Relaxed crystal structures

Bi2Ti2O7 (P21), relaxed in r2SCAN+U:
{"group": "P2_1", "cell": {"a": 7.784, "b": 5.58, "c": 13.145, "beta": 98.65}, "sites": [["Bi", "2a", 0.2837, 0.2945, 0.1337], ["Bi", "2a", 0.7661, 0.3355, 0.0838], ["Bi", "2a", 0.3516, 0.7103, 0.4005], ["Bi", "2a", 0.8547, 0.775, 0.4325], ["Ti", "2a", 0.029, 0.7752, 0.1204], ["Ti", "2a", 0.5293, 0.7774, 0.126], ["Ti", "2a", 0.0639, 0.2489, 0.3181], ["Ti", "2a", 0.5908, 0.2573, 0.326], ["O", "2a", 0.7763, 0.7463, 0.1122], ["O", "2a", 0.2748, 0.6813, 0.1015], ["O", "2a", 0.0373, -0.0023, 0.0145], ["O", "2a", 0.4682, -0.0003, 0.0194], ["O", "2a", 0.0909, 0.9717, 0.2281], ["O", "2a", 0.5206, 0.9672, 0.234], ["O", "2a", 0.0347, 0.4521, 0.1904], ["O", "2a", 0.5567, 0.4439, 0.1861], ["O", "2a", 0.0906, 0.5143, 0.417], ["O", "2a", 0.6146, 0.5403, 0.3992], ["O", "2a", 0.1259, 0.0451, 0.4338], ["O", "2a", 0.5994, 0.0544, 0.4455], ["O", "2a", 0.3271, 0.3339, 0.3081], ["O", "2a", 0.8257, 0.222, 0.3116]]}

Bi2Ti4O11 (C2/c), relaxed in r2SCAN+U:
{"group": "C2/c", "cell": {"a": 14.677, "b": 3.812, "c": 15.036, "beta": 93.04}, "sites": [["Bi", "8f", 0.3209, 0.1674, 0.1798], ["Ti", "8f", 0.0528, 0.2498, 0.1407], ["Ti", "8f", 0.1458, 0.759, 0.0167], ["O", "4e", 0, 0.2749, 0.25], ["O", "8f", 0.1837, 0.2411, 0.2226], ["O", "8f", 0.1373, 0.2536, 0.0348], ["O", "8f", 0.0784, 0.7523, 0.128], ["O", "8f", 0.2689, 0.7665, 0.0828], ["O", "8f", 0.0544, 0.7495, 0.9247]]}

Ti2Sb2O7 (P21), relaxed in r2SCAN+U:
{"group": "P2_1", "cell": {"a": 7.965, "b": 5.601, "c": 13.051, "beta": 99.18}, "sites": [["Sb", "2a", 0.2872, 0.315, 0.1514], ["Sb", "2a", 0.7602, 0.3216, 0.0614], ["Sb", "2a", 0.3429, 0.6333, 0.4032], ["Sb", "2a", 0.8211, 0.7333, 0.4397], ["Ti", "2a", 0.022, 0.7487, 0.1242], ["Ti", "2a", 0.5418, 0.754, 0.1302], ["Ti", "2a", 0.0555, 0.2166, 0.3226], ["Ti", "2a", 0.6006, 0.2327, 0.3275], ["O", "2a", 0.7775, 0.689, 0.112], ["O", "2a", 0.2761, 0.6662, 0.1013], ["O", "2a", 0.0422, -0.0578, 0.0066], ["O", "2a", 0.4635, -0.0507, 0.0142], ["O", "2a", 0.0647, 0.9649, 0.2239], ["O", "2a", 0.5519, 0.9579, 0.2341], ["O", "2a", 0.0704, 0.4548, 0.2038], ["O", "2a", 0.5367, 0.4429, 0.1966], ["O", "2a", 0.1178, 0.4669, 0.4267], ["O", "2a", 0.6028, 0.5135, 0.4137], ["O", "2a", 0.1183, 0.0184, 0.4373], ["O", "2a", 0.6148, 0.0174, 0.4462], ["O", "2a", 0.3361, 0.2947, 0.3165], ["O", "2a", 0.827, 0.2504, 0.3202]]}

Bi2Ti2O7 (Ima2), relaxed in r2SCAN+U:
{"group": "Ima2", "cell": {"a": 7.386, "b": 10.27, "c": 7.553}, "sites": [["Bi", "4a", 0, 0, 0], ["Bi", "4b", 0.25, 0.2081, 0.3312], ["Ti", "4a", 0, 0, 0.5641], ["Ti", "4b", 0.25, 0.7397, 0.7996], ["O", "4b", 0.25, 0.0678, 0.5512], ["O", "4b", 0.25, 0.1314, 0.0065], ["O", "4b", 0.25, 0.6725, 0.5757], ["O", "8c", 0.0507, 0.6333, 0.8872], ["O", "8c", 0.0643, 0.6183, 0.2628]]}

Bi2Ti2O7 (P41212), relaxed in r2SCAN+U:
{"group": "P4_12_12", "cell": {"a": 7.348, "c": 10.49}, "sites": [["Bi", "8b", 0.2279, 0.0385, 0.1483], ["Ti", "8b", 0.2562, -0.0028, 0.6127], ["O", "4a", 0.2681, 0.2681, 0], ["O", "4a", 0.5541, 0.5541, 0], ["O", "4a", 0.9555, 0.9555, 0], ["O", "8b", 0.2467, 0.2408, 0.6938], ["O", "8b", 0.4288, 0.0494, 0.4887]]}

Bi2Ti2O7 (P212121), relaxed in r2SCAN+U:
{"group": "P2_12_12_1", "cell": {"a": 7.383, "b": 7.424, "c": 10.422}, "sites": [["Bi", "4a", 0.0525, 0.0292, 0.2327], ["Bi", "4a", 0.2233, 0.3022, 0.5158], ["Ti", "4a", 0.007, 0.5176, 0.756], ["Ti", "4a", 0.2425, 0.7566, 0.4886], ["O", "4a", 0.0056, 0.2535, 0.679], ["O", "4a", 0.0069, 0.2389, 0.0676], ["O", "4a", 0.0117, 0.7747, 0.1244], ["O", "4a", 0.182, 0.5539, 0.622], ["O", "4a", 0.1913, 0.4523, 0.883], ["O", "4a", 0.1915, 0.9344, 0.6261], ["O", "4a", 0.2045, 0.068, 0.8624]]}
